Relaxed surfaces of VScO3 (Ibca)

Miller indices refer to the conventional cell with roughly a = 9.6 Å, b = 9.6 Å, c = 9.6 Å. A slab's termination, or an adsorbate's site, needn't be the most stable one. Unless it was free, the lattice is the bulk crystal's, which may come from another functional.

A (111) slab with CO added as an adsorbate (CO73Sc24V24, net moment 48 μB), relaxed in r2SCAN+U with the first 40 atoms held:
122
Lattice="13.5407 0 0 -6.7662 11.8425 0 0 0 22.4714" pbc="T T F"
O 5.202 11.188 6.243
O -0.057 2.12 6.313
O -5.225 11.054 6.338
O 6.631 8.218 6.493
O 3.518 1.995 6.639
O 6.495 2.235 6.652
O 10.335 2.386 6.652
O 8.537 4.992 6.667
O 5.17 5.246 6.673
O -1.709 11.318 6.745
O -1.947 4.867 6.775
O 3.675 7.967 6.76
Sc 8.452 2.959 7.035
Sc 6.969 6.295 7.02
V -0.006 0.175 7.091
Sc 10.511 0.408 7.141
V 4.83 3.314 7.106
V 8.155 9.278 7.135
V 6.638 0.43 7.248
Sc 1.655 2.767 7.155
Sc 5.1 9.392 7.247
Sc 3.162 0.039 7.325
V -1.438 3.022 7.342
V -3.399 5.99 7.264
V 3.526 6.148 7.285
Sc -0.352 5.954 7.495
O 1.502 6.864 7.544
O -1.888 7.384 7.494
V 2.067 8.845 7.524
Sc -1.644 9.406 7.502
O 0.381 9.836 7.593
O 8.5 0.869 7.801
O 3.04 4.261 7.794
O 8.702 7.396 7.771
O 3.278 10.347 7.914
O 0.324 4.074 8.035
O -3.655 9.813 8.011
O 12.06 1.074 8.232
O 6.775 10.239 8.22
O 1.512 1.102 8.268
O 5.282 3.21 8.998
O 8.287 3.301 9.005
O 6.628 6.052 9.013
O 6.459 0.283 9.213
O -3.263 5.871 9.281
O 3.637 6.368 9.297
O 3.676 0.126 9.442
O -1.796 3.454 9.404
O -0.345 6.192 9.482
O 1.888 8.835 9.521
O 4.838 8.816 9.463
O -1.526 9.237 9.506
V 8.218 1.276 9.775
Sc 3.606 4.319 9.792
Sc 1.643 6.795 9.776
Sc 8.468 6.894 9.759
V -1.964 7.308 9.799
Sc 0.316 10.204 9.765
V -0.01 4.152 9.987
V 6.763 4.159 9.984
V -3.39 10.078 9.981
V 3.38 10.087 10
V 1.949 1.007 10.172
Sc 5.056 1.424 10.211
Sc 11.879 1.501 10.204
Sc 9.924 4 10.171
V 5.305 7.042 10.191
Sc 6.433 9.957 10.199
O 0.325 2.114 10.496
O -3.689 8.188 10.529
O -5.255 10.921 10.458
O 1.909 11.343 10.515
O 4.86 11.328 10.486
O 1.785 4.858 10.571
O 9.89 1.951 10.658
O 3.248 2.448 10.689
O 7.065 8.035 10.75
O 6.896 2.262 10.955
O 5.236 5.019 10.963
O 8.242 5.108 10.968
O -1.525 7.212 11.705
O 1.467 7.243 11.741
O -0.027 9.92 11.748
O -0.339 4.232 11.94
O -3.125 10.342 11.956
O 3.504 9.82 12.085
O 4.82 0.921 12.201
O 10.487 4.062 12.166
O 5.021 7.455 12.165
O 12.034 1.41 12.45
O 6.398 10.277 12.355
O 1.875 0.927 12.48
Sc 0.337 2.353 12.481
Sc -5.117 10.748 12.459
V 4.732 11.256 12.549
V 1.425 5.29 12.63
V 9.988 2.17 12.662
V 3.387 2.327 12.709
V 6.886 7.905 12.716
Sc -3.176 8.271 12.651
Sc 1.645 10.777 12.708
Sc -1.668 5.546 12.815
Sc 3.012 7.903 12.837
V -1.402 10.879 12.841
V 8.695 5.011 12.859
Sc 5.079 5.364 12.934
V -0.01 8.142 12.879
Sc 6.559 2.022 12.951
O 9.767 0.392 13.176
O 1.932 3.445 13.2
O 8.474 8.842 13.233
O 8.35 3.087 13.286
O 4.992 3.329 13.3
O 3.195 5.929 13.324
O 7.033 6.097 13.312
O -3.527 6.321 13.337
O 6.879 0.095 13.483
O -1.559 9.101 13.637
O 0.046 6.195 13.657
O 1.556 8.976 13.722
C 4.824 11.009 14.632
O 4.87 10.903 15.758

A (111) slab with CO added as an adsorbate (CO73Sc24V24, net moment 48 μB), relaxed in r2SCAN+U with the first 40 atoms held:
122
Lattice="13.5407 0 0 -6.7662 11.8425 0 0 0 22.4714" pbc="T T F"
O 5.202 11.188 6.243
O -0.057 2.12 6.313
O -5.225 11.054 6.338
O 6.631 8.218 6.493
O 3.518 1.995 6.639
O 6.495 2.235 6.652
O 10.335 2.386 6.652
O 8.537 4.992 6.667
O 5.17 5.246 6.673
O -1.709 11.318 6.745
O -1.947 4.867 6.775
O 3.675 7.967 6.76
Sc 8.452 2.959 7.035
Sc 6.969 6.295 7.02
V -0.006 0.175 7.091
Sc 10.511 0.408 7.141
V 4.83 3.314 7.106
V 8.155 9.278 7.135
V 6.638 0.43 7.248
Sc 1.655 2.767 7.155
Sc 5.1 9.392 7.247
Sc 3.162 0.039 7.325
V -1.438 3.022 7.342
V -3.399 5.99 7.264
V 3.526 6.148 7.285
Sc -0.352 5.954 7.495
O 1.502 6.864 7.544
O -1.888 7.384 7.494
V 2.067 8.845 7.524
Sc -1.644 9.406 7.502
O 0.381 9.836 7.593
O 8.5 0.869 7.801
O 3.04 4.261 7.794
O 8.702 7.396 7.771
O 3.278 10.347 7.914
O 0.324 4.074 8.035
O -3.655 9.813 8.011
O 12.06 1.074 8.232
O 6.775 10.239 8.22
O 1.512 1.102 8.268
O 5.282 3.208 8.997
O 8.291 3.3 9.007
O 6.631 6.049 9.013
O 6.459 0.285 9.214
O -3.264 5.868 9.284
O 3.635 6.367 9.298
O 3.674 0.125 9.445
O -1.8 3.457 9.404
O -0.344 6.195 9.483
O 1.886 8.837 9.519
O 4.842 8.812 9.455
O -1.526 9.239 9.507
V 8.219 1.276 9.778
Sc 3.604 4.318 9.791
Sc 1.643 6.8 9.791
Sc 8.468 6.891 9.76
V -1.964 7.309 9.799
Sc 0.316 10.208 9.765
V -0.008 4.159 9.986
V 6.763 4.156 9.983
V -3.392 10.078 9.986
V 3.379 10.077 9.986
V 1.948 1.007 10.173
Sc 5.055 1.424 10.212
Sc 11.883 1.518 10.197
Sc 9.92 3.998 10.181
V 5.304 7.038 10.186
Sc 6.441 9.948 10.201
O 0.328 2.121 10.491
O -3.69 8.189 10.529
O -5.261 10.921 10.465
O 1.916 11.348 10.514
O 4.874 11.321 10.458
O 1.784 4.858 10.57
O 9.888 1.947 10.675
O 3.248 2.447 10.69
O 7.067 8.033 10.753
O 6.896 2.264 10.956
O 5.238 5.011 10.959
O 8.241 5.105 10.975
O -1.527 7.212 11.705
O -0.023 9.927 11.747
O 1.472 7.245 11.755
O -0.34 4.242 11.936
O -3.132 10.347 11.961
O 5.019 7.444 12.149
O 3.478 9.81 12.064
O 4.821 0.921 12.202
O 10.486 4.055 12.179
O 12.025 1.445 12.43
O 6.372 10.293 12.384
O 1.871 0.931 12.48
Sc 0.337 2.362 12.477
Sc -5.137 10.751 12.47
V 4.692 11.308 12.452
V 1.423 5.296 12.629
Sc -3.18 8.276 12.647
V 9.998 2.167 12.685
V 3.383 2.327 12.71
V 6.872 7.909 12.721
Sc 1.656 10.774 12.712
Sc -1.668 5.549 12.82
V -1.4 10.882 12.837
V 8.693 5.008 12.866
Sc 5.08 5.36 12.927
Sc 3.043 7.916 12.87
V -0.008 8.145 12.873
Sc 6.556 2.023 12.951
O 9.851 0.348 13.215
O 1.929 3.447 13.2
O 8.467 8.842 13.23
O 8.356 3.073 13.3
O 4.99 3.326 13.304
O 3.195 5.915 13.311
O 7.027 6.097 13.318
O -3.532 6.321 13.336
O 6.893 0.101 13.477
O -1.559 9.103 13.63
O 0.044 6.194 13.664
O 1.531 8.985 13.736
C 3.629 8.327 15.312
O 3.52 8.496 16.419

A (111) slab with CO added as an adsorbate (CO73Sc24V24, net moment 48 μB), relaxed in r2SCAN+U with the first 40 atoms held:
122
Lattice="13.5407 0 0 -6.7662 11.8425 0 0 0 22.4714" pbc="T T F"
O 5.202 11.188 6.243
O -0.057 2.12 6.313
O -5.225 11.054 6.338
O 6.631 8.218 6.493
O 3.518 1.995 6.639
O 6.495 2.235 6.652
O 10.335 2.386 6.652
O 8.537 4.992 6.667
O 5.17 5.246 6.673
O -1.709 11.318 6.745
O -1.947 4.867 6.775
O 3.675 7.967 6.76
Sc 8.452 2.959 7.035
Sc 6.969 6.295 7.02
V -0.006 0.175 7.091
Sc 10.511 0.408 7.141
V 4.83 3.314 7.106
V 8.155 9.278 7.135
V 6.638 0.43 7.248
Sc 1.655 2.767 7.155
Sc 5.1 9.392 7.247
Sc 3.162 0.039 7.325
V -1.438 3.022 7.342
V -3.399 5.99 7.264
V 3.526 6.148 7.285
Sc -0.352 5.954 7.495
O 1.502 6.864 7.544
O -1.888 7.384 7.494
V 2.067 8.845 7.524
Sc -1.644 9.406 7.502
O 0.381 9.836 7.593
O 8.5 0.869 7.801
O 3.04 4.261 7.794
O 8.702 7.396 7.771
O 3.278 10.347 7.914
O 0.324 4.074 8.035
O -3.655 9.813 8.011
O 12.06 1.074 8.232
O 6.775 10.239 8.22
O 1.512 1.102 8.268
O 5.285 3.214 8.996
O 8.29 3.302 9.005
O 6.628 6.054 9.015
O 6.461 0.282 9.211
O -3.267 5.868 9.282
O 3.637 6.369 9.297
O 3.676 0.124 9.442
O -1.799 3.457 9.403
O -0.346 6.193 9.481
O 1.88 8.838 9.521
O 4.842 8.813 9.461
O -1.526 9.232 9.507
V 8.22 1.276 9.775
Sc 3.607 4.319 9.791
Sc 1.643 6.797 9.772
Sc 8.466 6.893 9.759
V -1.967 7.306 9.795
Sc 0.305 10.209 9.787
V -0.007 4.157 9.986
V 6.763 4.159 9.984
V -3.38 10.08 9.99
V 3.376 10.078 9.987
V 1.951 1.003 10.172
Sc 5.061 1.421 10.205
Sc 11.883 1.519 10.196
Sc 9.919 3.997 10.178
V 5.304 7.042 10.193
Sc 6.442 9.954 10.206
O 0.331 2.119 10.491
O -3.692 8.189 10.526
O -5.25 10.915 10.468
O 1.909 11.346 10.519
O 4.868 11.324 10.456
O 1.785 4.861 10.568
O 9.888 1.947 10.669
O 3.25 2.446 10.681
O 7.064 8.033 10.759
O 6.901 2.267 10.952
O 5.235 5.017 10.965
O 8.241 5.107 10.972
O -1.529 7.213 11.7
O 1.46 7.249 11.735
O -0.073 9.979 11.771
O -0.338 4.238 11.937
O -3.119 10.335 11.969
O 3.473 9.814 12.063
O 4.837 0.924 12.181
O 10.486 4.055 12.173
O 5.018 7.452 12.168
O 12.022 1.451 12.429
O 6.376 10.323 12.382
V 4.685 11.311 12.45
O 1.879 0.931 12.474
Sc 0.341 2.359 12.477
Sc -5.129 10.751 12.474
V 1.423 5.296 12.626
Sc -3.19 8.265 12.639
V 10 2.167 12.681
V 3.393 2.32 12.697
V 6.879 7.89 12.725
Sc 1.636 10.777 12.713
Sc -1.669 5.548 12.814
Sc 3.004 7.914 12.831
Sc 6.555 2.022 12.946
V 8.692 4.999 12.863
Sc 5.07 5.36 12.936
V -0.021 8.153 12.864
V -1.459 10.894 12.988
O 9.836 0.353 13.208
O 1.94 3.448 13.186
O 8.465 8.838 13.23
O 8.355 3.071 13.296
O 4.993 3.324 13.304
O 3.188 5.936 13.321
O 7.026 6.084 13.318
O -3.535 6.317 13.328
O 6.88 0.103 13.521
O 0.043 6.203 13.649
O 1.535 8.98 13.715
O -1.568 9.061 13.66
C -2.45 11.425 14.757
O -2.853 11.609 15.801

A (111) slab with CO added as an adsorbate (CO73Sc24V24, net moment 48 μB), relaxed in r2SCAN+U with the first 40 atoms held:
122
Lattice="13.5407 0 0 -6.7662 11.8425 0 0 0 22.4714" pbc="T T F"
O 5.202 11.188 6.243
O -0.057 2.12 6.313
O -5.225 11.054 6.338
O 6.631 8.218 6.493
O 3.518 1.995 6.639
O 6.495 2.235 6.652
O 10.335 2.386 6.652
O 8.537 4.992 6.667
O 5.17 5.246 6.673
O -1.709 11.318 6.745
O -1.947 4.867 6.775
O 3.675 7.967 6.76
Sc 8.452 2.959 7.035
Sc 6.969 6.295 7.02
V -0.006 0.175 7.091
Sc 10.511 0.408 7.141
V 4.83 3.314 7.106
V 8.155 9.278 7.135
V 6.638 0.43 7.248
Sc 1.655 2.767 7.155
Sc 5.1 9.392 7.247
Sc 3.162 0.039 7.325
V -1.438 3.022 7.342
V -3.399 5.99 7.264
V 3.526 6.148 7.285
Sc -0.352 5.954 7.495
O 1.502 6.864 7.544
O -1.888 7.384 7.494
V 2.067 8.845 7.524
Sc -1.644 9.406 7.502
O 0.381 9.836 7.593
O 8.5 0.869 7.801
O 3.04 4.261 7.794
O 8.702 7.396 7.771
O 3.278 10.347 7.914
O 0.324 4.074 8.035
O -3.655 9.813 8.011
O 12.06 1.074 8.232
O 6.775 10.239 8.22
O 1.512 1.102 8.268
O 5.283 3.213 8.997
O 8.291 3.3 9.007
O 6.631 6.052 9.014
O 6.463 0.284 9.215
O -3.265 5.867 9.285
O 3.636 6.368 9.297
O 3.675 0.126 9.443
O -1.806 3.455 9.405
O -0.346 6.194 9.482
O 1.887 8.833 9.518
O 4.845 8.81 9.455
O -1.525 9.238 9.507
V 8.232 1.281 9.786
Sc 3.606 4.319 9.792
Sc 1.642 6.795 9.775
Sc 8.471 6.891 9.759
V -1.966 7.308 9.798
Sc 0.318 10.209 9.766
V -0.011 4.157 9.985
V 6.762 4.157 9.983
V -3.39 10.079 9.985
V 3.38 10.077 9.981
V 1.949 1.008 10.171
Sc 5.059 1.424 10.208
Sc 11.866 1.522 10.201
Sc 9.913 3.984 10.187
V 5.307 7.041 10.19
Sc 6.444 9.95 10.199
O 4.876 11.322 10.449
O 0.325 2.121 10.487
O -3.69 8.19 10.53
O -5.257 10.921 10.464
O 1.919 11.342 10.512
O 1.783 4.858 10.568
O 9.879 1.949 10.713
O 3.25 2.448 10.687
O 7.067 8.033 10.755
O 6.893 2.268 10.949
O 5.237 5.018 10.963
O 8.244 5.107 10.972
O -1.526 7.22 11.706
O 1.463 7.244 11.739
O -0.02 9.927 11.75
O -0.337 4.244 11.939
O -3.127 10.348 11.96
O 3.485 9.811 12.055
O 4.826 0.922 12.199
O 10.497 4.063 12.178
O 5.02 7.453 12.164
O 12.04 1.449 12.431
O 6.375 10.308 12.382
V 4.688 11.303 12.438
O 1.879 0.933 12.476
Sc 0.353 2.367 12.47
Sc -5.135 10.755 12.468
V 1.425 5.297 12.629
Sc -3.177 8.282 12.649
V 3.394 2.328 12.706
V 6.879 7.907 12.721
Sc 1.659 10.777 12.71
V 10.092 2.217 12.806
Sc -1.663 5.558 12.819
Sc 3.012 7.91 12.83
V -1.395 10.887 12.838
Sc 6.567 2.029 12.943
V 8.69 5.018 12.862
Sc 5.076 5.364 12.934
V -0.009 8.15 12.879
O 9.856 0.35 13.193
O 1.94 3.453 13.195
O 8.469 8.845 13.228
O 8.338 3.095 13.285
O 4.994 3.33 13.299
O 3.194 5.934 13.321
O 7.03 6.097 13.314
O -3.528 6.324 13.34
O 6.899 0.105 13.476
O -1.557 9.11 13.635
O 0.048 6.202 13.662
O 1.556 8.979 13.722
C 10.53 2.494 14.832
O 10.705 2.564 15.947

A (111) slab with H2O added as an adsorbate (H2O73Sc24V24, net moment 48 μB), relaxed in r2SCAN+U with the first 40 atoms held:
123
Lattice="13.5407 0 0 -6.7662 11.8425 0 0 0 22.4714" pbc="T T F"
O 5.202 11.188 6.243
O -0.057 2.12 6.313
O -5.225 11.054 6.338
O 6.631 8.218 6.493
O 3.518 1.995 6.639
O 6.495 2.235 6.652
O 10.335 2.386 6.652
O 8.537 4.992 6.667
O 5.17 5.246 6.673
O -1.709 11.318 6.745
O -1.947 4.867 6.775
O 3.675 7.967 6.76
Sc 8.452 2.959 7.035
Sc 6.969 6.295 7.02
V -0.006 0.175 7.091
Sc 10.511 0.408 7.141
V 4.83 3.314 7.106
V 8.155 9.278 7.135
V 6.638 0.43 7.248
Sc 1.655 2.767 7.155
Sc 5.1 9.392 7.247
Sc 3.162 0.039 7.325
V -1.438 3.022 7.342
V -3.399 5.99 7.264
V 3.526 6.148 7.285
Sc -0.352 5.954 7.495
O 1.502 6.864 7.544
O -1.888 7.384 7.494
V 2.067 8.845 7.524
Sc -1.644 9.406 7.502
O 0.381 9.836 7.593
O 8.5 0.869 7.801
O 3.04 4.261 7.794
O 8.702 7.396 7.771
O 3.278 10.347 7.914
O 0.324 4.074 8.035
O -3.655 9.813 8.011
O 12.06 1.074 8.232
O 6.775 10.239 8.22
O 1.512 1.102 8.268
O 5.281 3.207 8.998
O 8.284 3.299 9.004
O 6.629 6.052 9.013
O 6.457 0.283 9.214
O -3.264 5.871 9.285
O 3.639 6.368 9.296
O 3.672 0.125 9.447
O -1.799 3.457 9.401
O -0.34 6.194 9.482
O 1.887 8.836 9.518
O 4.843 8.812 9.458
O -1.526 9.233 9.511
V 8.218 1.275 9.778
Sc 3.607 4.318 9.789
Sc 1.644 6.798 9.77
Sc 8.47 6.894 9.759
V -1.959 7.303 9.824
Sc 0.315 10.206 9.768
V -0.008 4.16 9.987
V 6.759 4.157 9.983
V -3.392 10.077 9.988
V 3.38 10.08 9.985
V 1.944 1.01 10.178
Sc 5.054 1.422 10.213
Sc 11.884 1.522 10.196
Sc 9.916 3.997 10.166
V 5.306 7.042 10.19
Sc 6.441 9.953 10.203
O 0.329 2.126 10.504
O -3.689 8.187 10.537
O -5.258 10.922 10.468
O 1.913 11.346 10.515
O 4.873 11.324 10.454
O 1.789 4.862 10.568
O 9.887 1.945 10.667
O 3.248 2.447 10.691
O 7.067 8.034 10.756
O 6.894 2.263 10.957
O 5.235 5.015 10.962
O 8.234 5.106 10.967
O -1.529 7.19 11.732
O 1.467 7.247 11.735
O -0.024 9.925 11.751
O -0.335 4.255 11.932
O -3.128 10.343 11.964
O 3.482 9.814 12.059
O 4.82 0.919 12.205
O 10.471 4.056 12.152
O 5.022 7.451 12.164
O 12.015 1.453 12.422
O 6.374 10.316 12.383
V 4.692 11.314 12.448
O 1.864 0.937 12.488
Sc 0.324 2.378 12.497
Sc -5.138 10.754 12.473
V 1.443 5.3 12.612
Sc -3.175 8.267 12.647
V 10.006 2.166 12.681
V 3.38 2.325 12.71
V 6.885 7.894 12.722
Sc 1.657 10.772 12.718
Sc 3.014 7.915 12.827
V -1.401 10.88 12.842
V 8.681 4.997 12.856
Sc 5.076 5.36 12.932
Sc -1.705 5.485 12.866
V -0.01 8.144 12.875
Sc 6.555 2.021 12.951
O 9.847 0.351 13.215
O 1.935 3.458 13.198
O 8.466 8.842 13.231
O 8.355 3.071 13.301
O 4.988 3.326 13.305
O 3.196 5.936 13.322
O 7.023 6.085 13.321
O -3.556 6.316 13.336
O 6.891 0.099 13.481
O -1.556 9.101 13.641
O 0.096 6.214 13.684
O 1.554 8.975 13.724
O -1.311 4.501 14.898
H -0.561 5.166 14.859
H -1.857 4.722 15.659

A (111) slab with H2O added as an adsorbate (H2O73Sc24V24, net moment 48 μB), relaxed in r2SCAN+U with the first 40 atoms held:
123
Lattice="13.5407 0 0 -6.7662 11.8425 0 0 0 22.4714" pbc="T T F"
O 5.202 11.188 6.243
O -0.057 2.12 6.313
O -5.225 11.054 6.338
O 6.631 8.218 6.493
O 3.518 1.995 6.639
O 6.495 2.235 6.652
O 10.335 2.386 6.652
O 8.537 4.992 6.667
O 5.17 5.246 6.673
O -1.709 11.318 6.745
O -1.947 4.867 6.775
O 3.675 7.967 6.76
Sc 8.452 2.959 7.035
Sc 6.969 6.295 7.02
V -0.006 0.175 7.091
Sc 10.511 0.408 7.141
V 4.83 3.314 7.106
V 8.155 9.278 7.135
V 6.638 0.43 7.248
Sc 1.655 2.767 7.155
Sc 5.1 9.392 7.247
Sc 3.162 0.039 7.325
V -1.438 3.022 7.342
V -3.399 5.99 7.264
V 3.526 6.148 7.285
Sc -0.352 5.954 7.495
O 1.502 6.864 7.544
O -1.888 7.384 7.494
V 2.067 8.845 7.524
Sc -1.644 9.406 7.502
O 0.381 9.836 7.593
O 8.5 0.869 7.801
O 3.04 4.261 7.794
O 8.702 7.396 7.771
O 3.278 10.347 7.914
O 0.324 4.074 8.035
O -3.655 9.813 8.011
O 12.06 1.074 8.232
O 6.775 10.239 8.22
O 1.512 1.102 8.268
O 5.282 3.21 8.998
O 8.288 3.303 9.006
O 6.629 6.052 9.014
O 6.462 0.285 9.216
O -3.266 5.868 9.285
O 3.635 6.368 9.297
O 3.675 0.127 9.444
O -1.801 3.457 9.405
O -0.346 6.194 9.482
O 1.886 8.834 9.518
O 4.844 8.809 9.453
O -1.525 9.237 9.509
V 8.23 1.281 9.781
Sc 3.604 4.319 9.792
Sc 1.641 6.796 9.775
Sc 8.469 6.891 9.76
V -1.966 7.306 9.803
Sc 0.317 10.209 9.768
V -0.011 4.158 9.987
V 6.762 4.159 9.983
V -3.39 10.08 9.986
V 3.38 10.077 9.983
V 1.948 1.009 10.173
Sc 5.059 1.424 10.211
Sc 11.874 1.517 10.195
Sc 9.916 3.989 10.184
V 5.305 7.04 10.189
Sc 6.443 9.949 10.199
O 0.328 2.122 10.493
O -3.691 8.191 10.531
O -5.258 10.922 10.465
O 1.918 11.343 10.517
O 4.877 11.318 10.453
O 1.783 4.859 10.571
O 9.888 1.943 10.679
O 3.249 2.447 10.689
O 7.066 8.032 10.757
O 6.899 2.27 10.956
O 5.234 5.017 10.963
O 8.238 5.107 10.973
O -1.532 7.21 11.713
O 1.459 7.244 11.74
O -0.022 9.927 11.753
O -0.345 4.243 11.939
O -3.126 10.349 11.961
O 3.482 9.806 12.054
O 4.824 0.924 12.203
O 10.479 4.063 12.18
O 5.016 7.453 12.163
O 12.03 1.443 12.425
O 6.376 10.299 12.382
V 4.69 11.296 12.445
O 1.872 0.933 12.481
Sc 0.341 2.366 12.478
Sc -5.134 10.754 12.468
V 1.419 5.297 12.631
Sc -3.178 8.279 12.65
V 10.087 2.189 12.745
V 3.387 2.33 12.709
V 6.875 7.913 12.722
Sc 1.663 10.772 12.713
Sc -1.674 5.546 12.835
Sc 3.008 7.908 12.83
V -1.394 10.889 12.841
Sc 6.559 2.035 12.946
V 8.682 5.021 12.864
Sc 5.073 5.368 12.933
V -0.013 8.146 12.881
O 9.87 0.327 13.241
O 1.933 3.453 13.197
O 8.468 8.846 13.231
O 8.324 3.109 13.347
O 4.987 3.333 13.304
O 3.19 5.934 13.324
O 7.023 6.103 13.32
O -3.536 6.325 13.345
O 6.903 0.11 13.48
O -1.558 9.11 13.637
O 0.045 6.2 13.664
O 1.554 8.978 13.726
O 10.413 2.505 14.871
H 9.49 2.824 14.932
H 10.377 1.578 15.149

A (111) slab with H2O added as an adsorbate (H2O73Sc24V24, net moment 48 μB), relaxed in r2SCAN+U with the first 40 atoms held:
123
Lattice="13.5407 0 0 -6.7662 11.8425 0 0 0 22.4714" pbc="T T F"
O 5.202 11.188 6.243
O -0.057 2.12 6.313
O -5.225 11.054 6.338
O 6.631 8.218 6.493
O 3.518 1.995 6.639
O 6.495 2.235 6.652
O 10.335 2.386 6.652
O 8.537 4.992 6.667
O 5.17 5.246 6.673
O -1.709 11.318 6.745
O -1.947 4.867 6.775
O 3.675 7.967 6.76
Sc 8.452 2.959 7.035
Sc 6.969 6.295 7.02
V -0.006 0.175 7.091
Sc 10.511 0.408 7.141
V 4.83 3.314 7.106
V 8.155 9.278 7.135
V 6.638 0.43 7.248
Sc 1.655 2.767 7.155
Sc 5.1 9.392 7.247
Sc 3.162 0.039 7.325
V -1.438 3.022 7.342
V -3.399 5.99 7.264
V 3.526 6.148 7.285
Sc -0.352 5.954 7.495
O 1.502 6.864 7.544
O -1.888 7.384 7.494
V 2.067 8.845 7.524
Sc -1.644 9.406 7.502
O 0.381 9.836 7.593
O 8.5 0.869 7.801
O 3.04 4.261 7.794
O 8.702 7.396 7.771
O 3.278 10.347 7.914
O 0.324 4.074 8.035
O -3.655 9.813 8.011
O 12.06 1.074 8.232
O 6.775 10.239 8.22
O 1.512 1.102 8.268
O 5.283 3.205 8.997
O 8.285 3.298 9.005
O 6.631 6.051 9.013
O 6.455 0.279 9.214
O -3.262 5.87 9.285
O 3.642 6.37 9.294
O -1.798 3.455 9.398
O 3.664 0.125 9.451
O -0.34 6.199 9.479
O 1.887 8.836 9.519
O 4.842 8.813 9.458
O -1.529 9.233 9.513
V 8.217 1.273 9.778
Sc 3.613 4.318 9.786
Sc 1.645 6.8 9.766
Sc 8.471 6.892 9.76
V -1.958 7.302 9.823
Sc 0.312 10.203 9.771
V -0.003 4.157 9.977
V 6.762 4.155 9.984
V -3.397 10.079 9.991
V 3.38 10.081 9.986
V 1.93 1.021 10.19
Sc 5.049 1.418 10.213
Sc 11.895 1.522 10.201
Sc 9.919 3.993 10.166
V 5.308 7.042 10.188
Sc 6.441 9.952 10.204
O 0.325 2.133 10.538
O -3.687 8.184 10.542
O -5.264 10.929 10.477
O 1.908 11.343 10.519
O 4.872 11.322 10.456
O 1.799 4.868 10.557
O 9.887 1.941 10.663
O 3.246 2.448 10.691
O 7.068 8.033 10.755
O 6.891 2.26 10.956
O 5.238 5.016 10.96
O 8.239 5.104 10.969
O -1.529 7.176 11.738
O 1.453 7.244 11.738
O -0.027 9.909 11.756
O -0.329 4.28 11.888
O -3.135 10.341 11.969
O 3.475 9.81 12.059
O 4.814 0.913 12.204
O 10.474 4.046 12.156
O 5.022 7.45 12.162
O 11.998 1.442 12.422
O 6.369 10.304 12.388
V 4.689 11.312 12.449
O 1.835 0.95 12.515
Sc -5.145 10.763 12.481
Sc 0.285 2.424 12.563
V 1.452 5.302 12.584
V 9.997 2.156 12.676
V 3.368 2.323 12.707
V 6.882 7.897 12.722
Sc -3.18 8.26 12.653
Sc 1.652 10.765 12.719
Sc 3.011 7.913 12.822
V -1.405 10.874 12.84
Sc 6.549 2.017 12.949
V 8.685 4.992 12.86
Sc 5.079 5.356 12.929
Sc -1.695 5.478 12.859
V -0.017 8.134 12.884
O 9.839 0.343 13.22
O 1.943 3.474 13.187
O 8.466 8.839 13.233
O 8.351 3.066 13.3
O 4.985 3.324 13.299
O 3.194 5.935 13.31
O 7.026 6.085 13.317
O -3.54 6.3 13.351
O 6.886 0.092 13.479
O -1.56 9.093 13.642
O 0.082 6.151 13.702
O 1.548 8.962 13.728
O -0.818 3.884 14.542
H -0.244 4.708 14.574
H -1.126 3.709 15.436
